Relaxed surfaces of AgCu3Ti4O12 (Im-3)

Miller indices refer to the conventional cell with roughly a = 7.4 Å. A slab's termination, or an adsorbate's site, needn't be the most stable one. Unless it was free, the lattice is the bulk crystal's, which may come from another functional.

A (100) slab with O2H added as an adsorbate (6 Ag, 18 Cu, 1 H, 74 O and 24 Ti atoms, net moment 0.2 μB), relaxed in r2SCAN with the first 64 atoms held:
123
Lattice="10.4643 0 0 0.201 10.4635 0 0 0 24.3648" pbc="T T F"
O 1.394 1.367 6.003
O 3.935 3.86 5.986
O 6.726 6.599 6.003
O 9.267 9.092 5.986
O 4.151 1.09 6.179
O 1.17 4.13 6.179
O 9.484 6.322 6.178
O 6.502 9.361 6.179
Ti 2.624 0.149 6.676
Ti 0.197 2.625 6.676
Ti 5.127 2.604 6.668
Ti 2.705 5.075 6.668
Ti 7.957 5.38 6.676
Ti 10.46 7.835 6.668
Ti 5.53 7.856 6.676
Ti 8.037 10.306 6.668
O 6.868 1.605 6.779
O 8.92 3.617 6.791
O 1.737 6.837 6.78
O 3.788 8.849 6.791
O 9.464 1.014 7.197
O 6.327 4.212 7.197
O 4.333 6.245 7.197
O 1.196 9.444 7.197
Cu 7.891 2.607 8.185
Cu 2.759 7.839 8.186
Ag 5.236 0.004 8.339
Ag 0.105 5.236 8.339
O 2.69 0.702 8.439
O 4.574 2.553 8.422
O 0.752 2.677 8.439
O 2.641 4.523 8.422
Cu 5.331 5.229 8.402
O 8.023 5.933 8.439
O 9.906 7.785 8.422
O 6.084 7.909 8.439
O 7.974 9.755 8.422
Cu 10.663 10.461 8.402
Cu 2.665 2.615 8.477
Cu 7.998 7.846 8.477
O 9.564 0.917 9.768
O 6.892 1.629 9.772
O 8.905 3.602 9.772
O 6.233 4.315 9.768
O 4.433 6.149 9.768
O 1.761 6.861 9.772
O 3.773 8.834 9.772
O 1.101 9.546 9.768
Ti 2.616 0 10.263
Ti 7.848 0 10.263
Ti 0.05 2.616 10.263
Ti 5.282 2.616 10.263
Ti 2.717 5.232 10.263
Ti 7.949 5.232 10.263
Ti 0.151 7.848 10.263
Ti 5.383 7.848 10.263
O 4.332 0.917 10.759
O 1.66 1.629 10.754
O 3.672 3.602 10.754
O 1.001 4.315 10.759
O 9.665 6.149 10.759
O 6.993 6.861 10.754
O 9.005 8.834 10.754
O 6.333 9.546 10.759
Cu 7.831 2.553 12.042
Cu 5.273 0.03 12.136
O 7.893 0.67 12.077
O 9.769 2.543 12.096
Cu 2.69 2.626 12.082
O 5.941 2.638 12.104
O 7.855 4.489 12.097
Ag 5.325 5.146 12.108
Cu 0.159 5.29 12.058
O 2.78 5.87 12.089
O 4.69 7.743 12.115
Cu 2.724 7.795 12.069
O 0.795 7.892 12.087
Cu 8.002 7.88 12.085
O 2.683 9.759 12.101
Ag 10.541 10.458 12.114
O 1.61 1.64 13.38
O 3.707 3.622 13.439
O 1.037 4.347 13.385
O 9.695 6.183 13.383
O 7.006 6.819 13.39
O 9.032 8.864 13.435
O 4.228 0.917 13.496
O 6.336 9.447 13.53
Ti 0.151 2.791 13.787
Ti 8.114 5.344 13.798
Ti 2.842 10.437 13.84
Ti 5.355 7.9 13.891
Ti 5.088 2.549 14.139
Ti 2.797 5.271 14.106
Ti 10.612 7.934 14.09
Ti 7.959 10.249 14.246
O 4.436 6.122 14.485
O 3.832 8.912 14.474
O 1.072 9.56 14.51
O 9.216 1.2 14.624
O 9.149 3.836 14.58
O 6.514 3.932 14.605
O 1.765 6.873 14.582
O 6.585 1.326 14.738
Cu 7.873 2.58 14.822
Cu 0.459 0.697 15.446
Cu 6.02 5.646 15.449
O 2.419 4.421 15.707
O 9.803 7.531 15.705
O 2.346 0.749 15.789
O 4.302 2.443 15.801
O 0.661 2.546 15.763
Cu 2.486 2.598 15.811
O 7.898 5.827 15.757
O 6.122 7.566 15.801
Cu 7.977 7.65 15.829
Cu 2.759 7.95 15.78
O 7.951 9.464 15.827
Ag 0.116 5.227 15.952
Ag 4.617 0.156 16.299
H 5.133 7.656 17.124
O 3.614 8.789 17.169
O 4.304 7.651 17.686

A (100) slab (6 Ag, 18 Cu, 72 O and 24 Ti atoms, net moment 2.9 μB), relaxed in r2SCAN with the first 64 atoms held:
120
Lattice="10.4643 0 0 0.201 10.4635 0 0 0 24.3648" pbc="T T F"
O 1.394 1.367 6.003
O 3.935 3.86 5.986
O 6.726 6.599 6.003
O 9.267 9.092 5.986
O 4.151 1.09 6.179
O 1.17 4.13 6.179
O 9.484 6.322 6.178
O 6.502 9.361 6.179
Ti 2.624 0.149 6.676
Ti 0.197 2.625 6.676
Ti 5.127 2.604 6.668
Ti 2.705 5.075 6.668
Ti 7.957 5.38 6.676
Ti 10.46 7.835 6.668
Ti 5.53 7.856 6.676
Ti 8.037 10.306 6.668
O 6.868 1.605 6.779
O 8.92 3.617 6.791
O 1.737 6.837 6.78
O 3.788 8.849 6.791
O 9.464 1.014 7.197
O 6.327 4.212 7.197
O 4.333 6.245 7.197
O 1.196 9.444 7.197
Cu 7.891 2.607 8.185
Cu 2.759 7.839 8.186
Ag 5.236 0.004 8.339
Ag 0.105 5.236 8.339
O 2.69 0.702 8.439
O 4.574 2.553 8.422
O 0.752 2.677 8.439
O 2.641 4.523 8.422
Cu 5.331 5.229 8.402
O 8.023 5.933 8.439
O 9.906 7.785 8.422
O 6.084 7.909 8.439
O 7.974 9.755 8.422
Cu 10.663 10.461 8.402
Cu 2.665 2.615 8.477
Cu 7.998 7.846 8.477
O 9.564 0.917 9.768
O 6.892 1.629 9.772
O 8.905 3.602 9.772
O 6.233 4.315 9.768
O 4.433 6.149 9.768
O 1.761 6.861 9.772
O 3.773 8.834 9.772
O 1.101 9.546 9.768
Ti 2.616 0 10.263
Ti 7.848 0 10.263
Ti 0.05 2.616 10.263
Ti 5.282 2.616 10.263
Ti 2.717 5.232 10.263
Ti 7.949 5.232 10.263
Ti 0.151 7.848 10.263
Ti 5.383 7.848 10.263
O 4.332 0.917 10.759
O 1.66 1.629 10.754
O 3.672 3.602 10.754
O 1.001 4.315 10.759
O 9.665 6.149 10.759
O 6.993 6.861 10.754
O 9.005 8.834 10.754
O 6.333 9.546 10.759
Cu 7.845 2.558 12.034
Cu 5.289 0.054 12.095
O 7.908 0.639 12.087
O 9.809 2.53 12.119
Cu 2.681 2.634 12.067
O 5.921 2.66 12.096
O 7.848 4.523 12.116
Ag 5.285 5.196 12.104
Cu 0.161 5.29 12.088
O 2.776 5.873 12.089
Cu 2.714 7.792 12.05
O 4.677 7.762 12.128
O 0.793 7.894 12.093
Cu 8.015 7.868 12.066
O 2.717 9.754 12.124
Ag 10.613 10.425 12.105
O 4.281 0.964 13.434
O 1.644 1.612 13.389
O 3.714 3.648 13.425
O 1.044 4.273 13.427
O 9.625 6.193 13.423
O 6.979 6.846 13.387
O 9.05 8.877 13.426
O 6.377 9.499 13.444
Ti 2.726 0.064 13.84
Ti 0.144 2.741 13.831
Ti 8.071 5.329 13.82
Ti 5.449 7.965 13.857
Ti 5.137 2.609 14.098
Ti 10.51 7.855 14.132
Ti 8.024 10.317 14.14
Ti 2.709 5.134 14.15
O 9.241 1.204 14.613
O 9.17 3.864 14.641
O 6.512 3.987 14.606
O 4.219 6.323 14.583
O 1.496 6.603 14.648
O 4.052 9.111 14.639
O 1.271 9.329 14.584
O 6.624 1.368 14.683
Cu 7.895 2.613 14.822
Cu 2.773 7.854 14.936
Cu 0.544 0.56 15.48
Cu 5.902 5.757 15.478
O 2.448 0.682 15.781
O 0.716 2.442 15.773
O 4.364 2.417 15.751
Cu 2.547 2.51 15.828
O 2.491 4.325 15.756
O 7.791 5.893 15.773
O 9.706 7.627 15.753
O 6.061 7.652 15.779
Cu 7.89 7.722 15.831
O 7.845 9.54 15.761
Ag 5.141 0.067 16.036
Ag 10.475 5.211 16.028
